Relaxed point defects in ZrNiNa (Cmcm)

Each is one defect in a periodic cell, named by the atoms that it adds and removes. Nearby atoms may have rearranged, and its site needn't be the most stable one. Unless it was free, the lattice is the bulk crystal's, which may come from another functional.

One Ni vacancy (Na18Ni17Zr18, net moment 0.2 μB), relaxed in r2SCAN:
53
Lattice="9.9728 0 0 -4.9864 10.4736 0 0 0 11.886" pbc="T T T"
Zr 3.298 1.339 0.99
Zr 6.675 1.339 0.99
Zr 0 1.372 0.99
Na 0 6.5 0.99
Na 3.333 6.643 0.99
Na 6.64 6.643 0.99
Ni -3.42 9.709 0.99
Ni 3.42 9.709 0.99
Ni 4.986 0.752 2.886
Zr -1.678 9.207 2.889
Zr 1.678 9.207 2.889
Ni 1.61 0.813 2.99
Ni 8.363 0.813 2.99
Na -1.661 3.843 2.993
Na 1.661 3.843 2.993
Na 4.986 3.868 2.951
Zr 4.986 9.159 3.038
Zr 3.338 1.309 4.918
Zr 6.635 1.309 4.918
Na 3.309 6.629 4.945
Na 6.663 6.629 4.945
Na 0 6.659 4.871
Ni -3.242 9.669 4.946
Ni 0 9.67 4.898
Ni 3.242 9.669 4.946
Zr 0 1.303 5.019
Ni 1.756 0.784 6.933
Ni 4.986 0.766 6.933
Ni 8.217 0.784 6.933
Na 4.986 3.827 6.933
Na -1.675 3.864 6.933
Na 1.675 3.864 6.933
Zr -1.635 9.134 6.933
Zr 1.635 9.134 6.933
Zr 4.986 9.17 6.933
Zr 0 1.303 8.848
Zr 3.338 1.309 8.949
Zr 6.635 1.309 8.949
Na 3.309 6.629 8.922
Na 6.663 6.629 8.922
Ni -3.242 9.669 8.921
Ni 3.242 9.669 8.921
Na 0 6.659 8.996
Ni 0 9.67 8.969
Zr 4.986 9.159 10.829
Ni 1.61 0.813 10.877
Ni 8.363 0.813 10.877
Na -1.661 3.843 10.874
Na 1.661 3.843 10.874
Na 4.986 3.868 10.916
Ni 4.986 0.752 10.981
Zr -1.678 9.207 10.978
Zr 1.678 9.207 10.978
